Relaxed structures: Immm CsS(101) on Pm-3m BaZrO3(110)

2 cells of CsS(101) on 3 of BaZrO3(110), with [010] along [1-11]; the film is strained by +0.1% and −0.9% in the plane and +0.6% along its normal. The learned potential PET-MAD placed the film on the substrate, for up to three pairs of terminations. DFT then relaxed up to 6 Å on each side of the interface, with the rest of the substrate held and the rest of the film rigid, and the same atoms of each slab alone.

The interface (21 Ba, 20 Cs, 63 O, 20 S and 21 Zr atoms), relaxed in r2SCAN+rVV10:
145
Lattice="4.1947 5.9322 0 -8.3894 5.9322 0 0 0 53.76" pbc="T T F"
O -6.289 4.788 6.588
O -2.095 4.788 6.588
O 2.1 4.788 6.588
O 0.003 2.798 7.53
O -4.192 8.73 7.53
O 0.003 8.73 7.53
Ba 0.002 0.053 7.583
Ba -4.193 5.985 7.583
Ba 0.002 5.985 7.583
Zr -2.096 3.191 7.655
Zr 2.099 3.191 7.655
Zr -2.096 9.123 7.655
O -6.291 7.266 8.976
O -2.097 7.266 8.976
O 2.098 7.266 8.976
O -2.099 4.259 9.302
O 2.096 4.259 9.302
O -2.099 10.191 9.302
Ba -4.194 2.973 10.632
Ba 0.001 2.973 10.632
O -4.194 5.914 10.585
O 0.001 5.914 10.585
Zr -6.292 5.969 10.586
Zr -2.097 5.969 10.586
Zr 2.097 5.969 10.586
Ba -4.194 8.905 10.632
O -4.194 11.846 10.585
O -2.097 1.483 12.084
O -6.292 4.449 12.084
O -2.097 4.449 12.084
O 2.097 4.449 12.084
O -6.292 7.415 12.084
O -2.097 7.415 12.084
Ba 0 0 13.567
O -4.195 2.966 13.567
Zr -2.097 2.966 13.567
O 0 2.966 13.567
Zr 2.097 2.966 13.567
Ba -4.195 5.932 13.567
Ba 0 5.932 13.567
O -4.195 8.898 13.567
Zr -2.097 8.898 13.567
O -2.097 1.483 15.05
O -6.292 4.449 15.05
O -2.097 4.449 15.05
O 2.097 4.449 15.05
O -6.292 7.415 15.05
O -2.097 7.415 15.05
O 0 0 16.533
Ba -4.195 2.966 16.533
Ba 0 2.966 16.533
Zr -6.292 5.932 16.533
O -4.195 5.932 16.533
Zr -2.097 5.932 16.533
O 0 5.932 16.533
Zr 2.097 5.932 16.533
Ba -4.195 8.898 16.533
O -2.097 1.483 18.016
O -6.292 4.449 18.016
O -2.097 4.449 18.016
O 2.097 4.449 18.016
O -6.292 7.415 18.016
O -2.097 7.415 18.016
Ba 0 0 19.5
O -4.195 2.966 19.5
Zr -2.097 2.966 19.5
O 0 2.966 19.5
Zr 2.097 2.966 19.5
Ba -4.195 5.932 19.5
Ba 0 5.932 19.5
O -4.195 8.898 19.5
Zr -2.097 8.898 19.5
O -2.097 1.483 20.983
O -6.292 4.449 20.983
O -2.097 4.449 20.983
O 2.097 4.449 20.983
O -6.292 7.415 20.983
O -2.097 7.415 20.983
Ba -4.183 2.985 22.396
O -4.193 11.841 22.412
Ba 0.017 2.952 22.459
O -4.204 5.895 22.485
Zr -2.092 5.947 22.463
Zr 2.113 5.95 22.494
Zr -6.311 5.967 22.467
O 0.006 5.98 22.466
Ba -4.227 8.916 22.454
O -2 4.265 23.763
O 2.063 4.282 23.808
O -2.177 10.282 23.846
O -2.165 7.221 24.096
O 2.208 7.237 24.113
O -6.326 7.318 24.057
O 0.002 8.782 25.109
Zr -2.159 3.126 25.39
Ba -4.256 5.967 25.379
Ba 0.011 5.955 25.364
Zr -2.064 9.013 25.354
Zr 2.098 3.154 25.494
O -4.185 8.781 25.526
O -0.016 2.831 25.647
Ba -8.307 5.987 25.578
O -2.212 4.71 26.527
O 2.101 4.785 26.569
O -6.093 4.428 26.728
S -5.86 7.673 27.848
S -0.82 7.022 28.125
S 0.986 8.071 28.132
Cs -0.426 3.595 28.54
S -7.376 6.586 28.763
Cs -3.916 5.252 29.041
Cs -3.077 9.229 28.998
Cs 2.387 5.431 29.333
Cs -0.196 7.549 31.467
Cs -6.541 7.554 31.776
S -4.615 4.88 32.638
S 1.677 4.88 32.638
S -3.405 6.6 32.635
S 2.887 6.6 32.635
Cs -1.491 3.963 33.83
Cs -3.588 9.895 33.83
Cs -4.43 6.036 35.915
Cs 1.862 6.036 35.915
S -2.517 3.396 37.108
S -1.307 5.117 37.105
S -4.614 9.328 37.108
S -3.404 11.049 37.105
Cs 0.607 2.48 38.3
Cs -1.49 8.412 38.3
Cs -2.331 4.552 40.385
Cs -4.429 10.485 40.385
S -0.418 1.912 41.579
S 0.792 3.633 41.576
S -2.516 7.845 41.579
S -1.306 9.565 41.576
Cs -5.679 6.927 42.783
Cs 0.613 6.927 42.783
Cs -0.209 3.055 44.856
Cs -2.306 8.987 44.856
S -6.689 6.335 46.051
S -0.397 6.335 46.051
S -5.465 8.06 46.052
S 0.827 8.06 46.052
Cs -3.606 5.458 47.182
Cs 2.686 5.458 47.182

The strained slab of Immm CsS(101) alone (20 Cs and 20 S atoms), relaxed in r2SCAN+rVV10:
40
Lattice="4.1947 5.9322 0 -8.3894 5.9322 0 0 0 33.6" pbc="T T F"
Cs -0.325 3.106 6.738
Cs -2.411 9.043 6.735
S -5.624 8.156 7.848
S -6.848 6.433 7.858
S -0.561 6.43 7.868
S 0.666 8.152 7.857
Cs -3.714 5.518 9.033
Cs 2.592 5.513 9.036
Cs -6.595 7.553 11.127
Cs -0.299 7.553 11.127
S -4.678 4.908 12.321
S 1.614 4.908 12.321
S -3.468 6.628 12.318
S 2.824 6.629 12.318
Cs -1.554 3.991 13.513
Cs -3.652 9.924 13.513
Cs -4.493 6.064 15.598
Cs 1.799 6.064 15.598
S -2.58 3.424 16.791
S -1.37 5.145 16.789
S -4.677 9.357 16.791
S -3.467 11.077 16.789
Cs 0.544 2.508 17.983
Cs -1.553 8.44 17.983
Cs -2.395 4.581 20.069
Cs -4.492 10.513 20.069
S -0.482 1.94 21.262
S 0.729 3.661 21.259
S -2.579 7.873 21.262
S -1.369 9.593 21.259
Cs -5.742 6.955 22.467
Cs 0.55 6.955 22.467
Cs -0.272 3.083 24.539
Cs -2.369 9.015 24.539
S -6.752 6.363 25.734
S -0.46 6.363 25.734
S -5.528 8.088 25.736
S 0.764 8.088 25.736
Cs -3.669 5.486 26.865
Cs 2.623 5.486 26.865
